Relaxed surfaces of Hg2Ge2AsP3 (C2)

Miller indices refer to the conventional cell with roughly a = 12.6 Å, b = 5.8 Å, c = 5.9 Å, beta = 117.3°. A slab's termination, or an adsorbate's site, needn't be the most stable one. Unless it was free, the lattice is the bulk crystal's, which may come from another functional.

A (001) slab (6 As, 12 Ge, 12 Hg and 18 P atoms), relaxed in r2SCAN with the first 22 atoms held:
48
Lattice="6.8487 0 0 1.9819 10.4709 0 0 0 29.5992" pbc="T T F"
Hg 0.633 0.296 11.545
Hg 5.048 5.531 11.545
As 1.728 2.61 12.223
As 6.143 7.846 12.223
Hg 4.204 1.956 12.901
Hg 1.771 7.191 12.901
P 5.282 4.134 13.676
P 2.849 9.37 13.676
Ge 7.511 3.586 14.181
Ge 5.078 8.821 14.181
P 4.285 0.274 14.8
P 1.852 5.509 14.8
Ge 4.088 5.178 15.418
Ge 8.503 10.414 15.418
P 0.691 2 15.923
P 5.106 7.236 15.923
Hg 3.052 1.42 16.698
Hg 7.467 6.655 16.698
As 4.147 3.735 17.376
As 1.714 8.97 17.376
Hg 6.623 3.08 18.055
Hg 4.189 8.315 18.055
As 3.337 5.581 7.297
Hg 5.758 6.284 8.169
P 7.238 8.304 8.329
Hg 2.1 1.221 8.383
P 3.174 3.511 8.592
Ge 5.43 2.31 8.735
Ge 2.51 7.397 8.925
P 3.843 9.476 9.529
P 6.347 4.302 9.7
Ge 6.162 9.281 10.213
Ge 1.697 4.175 10.363
P 5.082 0.926 10.714
P 2.705 6.18 10.89
P 7.764 5.27 18.704
P 3.15 0.09 18.877
Ge 3.064 4.677 19.32
Ge 7.343 9.938 19.323
P 6.612 1.341 19.961
P 4.518 6.471 19.956
Ge 6.827 6.153 20.621
Ge 1.961 0.806 20.91
Hg 2.808 7.748 21.096
P 2.674 3.243 21.172
P 7.338 8.431 21.22
Hg 5.452 3.045 21.53
As 0.85 4.462 22.318

A (001) slab (3 As, 6 Ge, 6 Hg and 9 P atoms), relaxed in r2SCAN with the first 10 atoms held:
24
Lattice="5.7733 0 0 2.8867 6.2106 0 0 0 28.9208" pbc="T T F"
Hg 5.772 0.698 11.545
As 4.134 2.667 12.223
Hg 5.772 4.637 12.901
P 1.364 0.322 13.676
Ge 2.801 2.112 14.181
P 7.331 4.001 14.8
Ge 2.801 5.89 15.418
P 4.251 1.47 15.923
Hg 5.772 3.366 16.698
As 4.134 5.335 17.376
As 7.822 5.416 7.289
Hg 5.294 1.769 8.017
P 3.964 4.131 8.385
Ge 5.867 5.623 8.956
P 1.64 1.352 9.55
Ge 2.766 3.268 10.283
P 7.085 4.995 10.84
Hg 2.839 1.185 18.063
P 7.038 2.996 18.854
Ge 2.784 4.71 19.327
P 4.578 0.551 19.866
Ge 5.846 2.341 20.883
Hg 5.662 5.66 21.03
P 3.992 3.937 21.21

A (201) slab (8 As, 16 Ge, 16 Hg and 24 P atoms), relaxed in r2SCAN:
64
Lattice="5.7733 0 0 0 20.5304 0 0 0 26.6108" pbc="T T F"
P 2.126 2.948 7.517
P 4.122 9.043 7.769
P 1.34 19.639 7.949
Ge 5.175 11.196 8.123
As 0.949 15.342 8.225
As 3.597 4.611 8.269
Ge 2.673 0.93 8.391
Hg 2.475 17.428 8.612
Hg 0.001 7.593 8.708
Hg 5.739 3.271 8.87
P 1.524 11.088 9.063
Hg 2.55 13.596 9.19
P 4.522 1.05 9.655
Ge 2.854 9.244 9.729
Ge 0.003 19.643 9.88
P 4.498 17.693 10.135
P 1.735 7.244 10.337
Ge 0.017 15.746 10.436
Ge 2.884 5.168 10.583
P 4.35 13.908 10.934
P 1.308 3.551 11.138
Hg 0.078 11.834 11.09
Hg 2.873 1.602 11.611
As 4.224 9.791 11.661
As 1.33 20.012 11.889
Hg 0.023 7.732 12.217
Hg 3.069 18.011 12.205
P 1.448 16.013 12.327
P 4.3 5.675 12.422
Ge 2.874 14.2 12.77
Ge 5.74 3.91 13.005
P 1.602 12.225 13.097
P 4.489 1.979 13.514
Ge 2.853 10.294 13.606
Ge 5.76 0.004 13.841
P 1.414 8.529 14.189
P 4.334 18.722 14.283
Hg 2.909 6.472 14.394
Hg 0.183 16.724 14.406
As 4.216 14.723 14.722
As 1.337 4.412 14.95
Hg 5.759 12.602 15
Hg 2.964 2.369 15.521
P 4.195 10.653 15.473
P 1.463 0.296 15.677
Ge 5.771 9.036 16.028
Ge 2.904 18.988 16.175
P 4.621 6.96 16.274
P 1.611 17.041 16.476
Ge 2.89 15.091 16.731
Ge 5.741 4.959 16.882
P 1.635 13.154 16.955
Hg 5.437 0.608 17.421
P 4.411 3.115 17.548
Hg 2.852 10.933 17.741
Hg 2.888 6.611 17.903
Hg 5.362 17.306 17.999
Ge 5.559 13.274 18.22
As 0.711 9.593 18.342
As 3.836 19.393 18.385
Ge 2.289 3.008 18.488
P 4.227 15.096 18.662
P 1.235 5.161 18.842
P 5.013 11.255 19.094

A (40-1) slab (8 As, 16 Ge, 16 Hg and 24 P atoms), relaxed in r2SCAN:
64
Lattice="5.7733 0 0 0 20.6866 0 0 0 26.5167" pbc="T T F"
As 3.45 20.061 7.449
P 1.541 13.939 7.728
P 4.318 3.307 7.945
Ge 0.437 11.817 8.069
P 4.719 7.785 8.33
Ge 2.923 1.523 8.385
Hg 3.465 5.635 8.429
P 1.966 18.506 8.389
Hg 5.706 15.495 8.59
Hg 5.661 19.759 8.921
P 4.117 11.937 9.067
Hg 3.113 9.409 9.232
P 1.072 1.393 9.632
Ge 2.782 13.792 9.706
Ge 5.637 3.356 9.896
As 1.227 5.372 9.998
As 3.952 15.875 10.325
Ge 5.608 7.346 10.437
Ge 2.712 18.018 10.56
P 1.292 9.161 10.941
Hg 5.711 11.33 11.017
P 4.303 19.605 11.147
Hg 2.862 0.999 11.487
P 1.48 13.302 11.6
P 4.357 3.019 11.831
Hg 2.703 4.959 12.132
Hg 0.016 15.276 12.21
P 4.209 7.036 12.338
P 1.337 17.458 12.406
Ge 2.744 8.817 12.776
Ge 5.649 19.212 13.001
As 4.089 10.865 13.056
As 1.202 0.53 13.461
Ge 2.762 12.869 13.515
Ge 5.63 2.578 13.74
P 4.223 14.624 14.111
P 1.323 4.359 14.179
Hg 2.903 16.805 14.307
Hg 5.59 6.436 14.385
P 1.471 8.376 14.686
P 4.367 18.78 14.917
Hg 5.749 10.396 15.029
P 1.416 12.476 15.369
Hg 2.824 0.065 15.5
P 4.179 2.234 15.576
Ge 5.599 14.063 15.957
Ge 2.721 4.049 16.079
As 1.065 16.207 16.192
As 4.114 6.023 16.519
Ge 2.751 8.039 16.62
Ge 5.669 18.289 16.81
P 3.959 10.002 16.884
Hg 0.227 1.986 17.285
P 1.23 20.144 17.45
Hg 2.774 12.323 17.595
Hg 2.82 16.587 17.927
Hg 0.578 5.76 18.088
Ge 0.037 9.872 18.131
P 4.853 13.576 18.127
P 1.832 3.61 18.186
Ge 3.324 20.264 18.448
P 1.431 8.088 18.571
P 4.428 18.143 18.789
As 0.563 12.021 19.067

A (10-1) slab (4 As, 8 Ge, 8 Hg and 12 P atoms), relaxed in r2SCAN with the first 16 atoms held:
32
Lattice="5.7733 0 0 0 11.0314 0 0 0 27.1262" pbc="T T F"
P 1.364 2.753 11.163
As 4.134 0 11.353
P 4.444 5.516 11.353
P 1.364 8.279 11.542
Hg 2.885 4.067 12.734
Ge 5.687 6.897 12.782
Ge 2.801 9.626 12.825
Hg 5.772 1.424 12.872
P 4.251 8.244 14.064
As 1.248 5.491 14.254
P 1.558 11.007 14.254
P 4.251 2.739 14.443
Hg 5.772 9.559 15.635
Ge 2.801 1.357 15.683
Ge 5.687 4.086 15.726
Hg 2.885 6.916 15.773
Hg 0.134 1.631 7.978
P 1.973 0.103 8.25
P 4.207 3.234 8.595
Ge 2.915 1.575 9.853
Ge 0.12 4.342 9.964
Hg 0.458 10.124 10.006
Hg 2.151 6.102 10.148
P 1.193 2.539 16.988
P 4.532 5.416 17.193
As 4.208 0.07 17.34
P 1.19 8.228 17.272
Ge 3.057 9.145 18.12
Hg 2.442 4.279 18.224
Ge 0.059 6.745 18.652
P 3.808 7.714 19.798
As 2.058 6.09 20.094

A (20-1) slab (6 As, 12 Ge, 12 Hg and 18 P atoms), relaxed in r2SCAN with the first 24 atoms held:
48
Lattice="6.8878 0 0 2.0485 10.4837 0 0 0 30.0447" pbc="T T F"
Hg 2.49 4.33 11.636
Hg 6.958 9.572 11.636
P 1.396 2.108 12.188
P 5.865 7.35 12.188
Hg 5.884 2.718 12.739
Hg 3.464 7.959 12.739
P 4.667 0.652 13.637
P 2.248 5.894 13.637
Ge 2.426 1.215 14.094
Ge 6.894 6.456 14.094
As 5.703 4.437 14.746
As 3.283 9.679 14.746
Ge 3.394 4.84 15.399
Ge 7.862 10.082 15.399
P 2.368 2.77 15.856
P 6.836 8.012 15.856
Hg 6.895 3.184 16.753
Hg 4.475 8.426 16.753
P 5.801 0.962 17.305
P 3.381 6.204 17.305
Hg 3.401 1.571 17.857
Hg 7.869 6.813 17.857
P 6.653 4.748 18.755
P 4.233 9.99 18.755
P 1.886 9.534 7.477
Hg 6.521 8.599 7.947
P 7.011 1.12 8.374
P 4.777 6.923 8.422
Ge 2.647 7.829 9.077
As 1.46 5.622 9.36
As 3.591 0.239 9.541
Ge 5.132 2.001 9.497
Ge 6.082 6.034 10.204
Ge 1.383 0.664 10.374
P 4.924 3.945 10.678
P 2.442 9.162 10.936
Ge 6.861 0.169 19.207
Ge 4.456 5.307 19.221
As 3.056 3.396 19.845
As 7.555 8.673 19.763
Ge 5.29 8.945 20.63
Ge 0.807 4.091 20.803
P 6.686 1.854 20.883
Hg 2.369 7.439 21.101
P 4.664 6.697 21.157
Hg 4.179 1.701 21.456
Hg 1.339 0.608 22.25
P 5.513 10.062 22.684
